Relaxed structures from a DFT study of N on O's site in amorphous In-Ga oxide (In:Ga = 3:1)

They can include metastable forms and reference structures, such as a clean host or a free molecule. Learned potentials proposed many of the starting structures, and made any amorphous part.

A periodic cell (Ga18In54NO107, charge -1), relaxed in HSE06:
180
Lattice="13.2113 0 0 0 13.2113 0 0 0 13.2113" pbc="T T T"
In 10.999 6.964 0.004
In 5.084 2.712 0.098
In 6.295 7.607 0.213
O 12.385 11.534 0.241
O 1.79 12.043 0.179
O 11.624 1.131 0.4
O 3.025 3.591 0.516
O 1.006 1.411 0.577
O 9.622 3.622 0.61
O 12.179 8.804 0.607
In 8.511 9.98 0.626
In 7.792 0.481 0.731
In 5.434 11.129 0.773
O 7.704 6.065 0.883
O 12.24 5.529 1.212
O 1.615 6.967 1.174
In 0.711 10.512 1.237
In 2.726 0.325 1.287
In 10.857 12.42 1.315
O 5.874 4.066 1.394
In 3.311 8.253 1.383
O 7.322 11.714 1.507
Ga 12.87 1.708 1.825
O 7.567 8.466 1.835
O 5.064 7.044 1.915
O 10.193 7.183 1.948
O 4.822 9.627 1.954
O 6.655 1.609 2.055
O 4.401 12.437 2.145
O 9.274 0.2 2.206
O 9.808 10.59 2.237
Ga 2.647 3.448 2.26
In 10.74 4.569 2.29
Ga 0.353 6.258 2.287
Ga 5.091 5.329 2.487
Ga 8.477 6.727 2.451
In 11.213 9.001 2.601
O 2.218 9.892 2.611
O 3.622 1.843 2.742
O 12.182 0.184 2.803
O 11.67 2.776 2.797
O 1.086 2.666 3.011
In 7.316 3.378 2.979
O 3.403 4.907 3.072
O 8.851 4.859 3.074
O 12.776 10.404 3.055
O 12.842 7.695 3.23
O 1.757 12.822 3.188
Ga 8.511 11.844 3.265
In 5.425 0.616 3.433
In 6.159 8.866 3.363
In 3.325 11.331 3.72
O 0.805 5.333 3.834
O 6.209 4.911 3.903
In 10.632 1.11 4.048
O 8.128 7.287 4.2
In 1.085 8.981 4.186
In 13.183 12.099 4.157
In 2.303 1.325 4.312
O 8.84 2.361 4.253
O 2.859 7.844 4.277
O 7.094 12.725 4.319
O 11.297 5.066 4.402
O 7.866 10.08 4.429
O 9.841 12.343 4.468
In 13.006 3.614 4.598
O 10.694 8.633 4.635
O 4.942 10.417 4.687
O 5.976 2.166 4.836
In 2.598 5.836 4.849
O 5.599 7.651 4.91
O 3.872 0.005 4.952
In 11.939 6.971 5.05
Ga 8.944 8.678 5.093
O 1.413 10.916 5.218
In 9.745 3.944 5.425
In 6.861 6.143 5.492
O 11.414 2.536 5.55
O 3.104 3.814 5.601
O 12.103 13.021 5.631
In 7.704 1.196 5.701
O 1.059 2.016 5.75
O 0.452 7.833 5.84
Ga 4.859 3.226 5.851
In 4.164 8.719 5.862
In 6.707 11.101 5.904
In 10.268 12.045 6.44
O 8.727 5.52 6.453
O 0.54 4.49 6.605
O 5.826 4.572 6.589
O 9.381 0.623 6.798
O 3.231 6.706 6.77
O 8.912 8.355 6.938
O 6.32 13.03 6.911
In 4.291 0.112 7.017
O 8.474 2.898 6.971
O 11.355 6.32 6.974
In 12.716 1.206 7.055
Ga 1.953 3.287 7.121
O 5.846 9.644 7.193
O 4.252 2.139 7.279
In 1.424 11.089 7.339
N 3.015 9.609 7.381
O 8.313 11.245 7.439
In 1.602 8.038 7.545
O 6.432 6.752 7.698
Ga 9.722 6.829 7.695
O 11.184 10.851 7.739
Ga 12.723 5.41 7.791
In 4.595 5.685 7.987
O 2.773 12.56 8.038
In 7.653 4.478 8.081
O 0.227 12.671 8.21
Ga 9.576 1.829 8.263
Ga 6.601 8.426 8.342
O 1.068 2.092 8.365
O 0.297 9.539 8.425
O 11.404 1.883 8.508
O 2.987 4.234 8.505
In 9.565 9.822 8.536
O 0.62 6.604 8.746
Ga 4.169 10.102 8.793
In 7.176 12.598 8.809
O 5.915 4.269 9.187
O 11.976 4.561 9.187
O 8.92 5.912 9.151
O 10.508 7.929 9.208
In 4.44 2.696 9.34
Ga 1.678 0.346 9.395
O 5.247 11.546 9.354
O 8.798 0.61 9.494
O 8.826 3.214 9.532
O 7.875 8.986 9.591
In 12.425 11.32 9.554
O 6.05 1.208 9.728
O 5.286 8.76 9.7
In 12.541 8.101 9.777
In 12.814 2.761 9.978
O 4.129 6.277 10.026
O 3.294 1.121 10.103
In 2.064 5.466 10.073
In 10.244 4.574 10.286
O 3.087 9.626 10.294
O 10.352 10.637 10.305
O 1.262 12.075 10.582
In 8.783 7.463 10.785
In 6.322 10.273 10.834
O 7.569 11.9 10.762
In 7.655 1.998 10.886
Ga 3.744 7.962 10.912
O 11.7 12.818 10.909
O 0.784 1.362 10.959
O 1.147 3.961 11.001
In 9.628 12.524 11.014
In 5.724 5.154 11.063
O 1.982 7.246 11.079
O 12.876 9.716 11.058
In 4.849 0.154 11.191
O 11.221 3.096 11.375
O 4.413 3.523 11.386
O 6.892 6.783 11.534
O 12.323 6.974 11.592
In 2.469 10.886 11.748
O 7.238 3.842 11.948
O 9.65 5.77 11.932
In 2.215 2.544 12.078
O 4.607 11.49 12.109
In 11.22 10.074 12.227
O 9.069 1.139 12.318
In 0.057 13.137 12.28
O 6.361 1.107 12.485
O 9.627 8.567 12.46
In 0.728 7.77 12.62
O 4.354 7.92 12.647
O 3.711 1.121 12.824
Ga 10.475 2.29 12.803
O 6.708 9.679 12.771
O 9.699 11.503 12.916
Ga 8.389 4.791 13.008
O 1.937 9.377 13.152
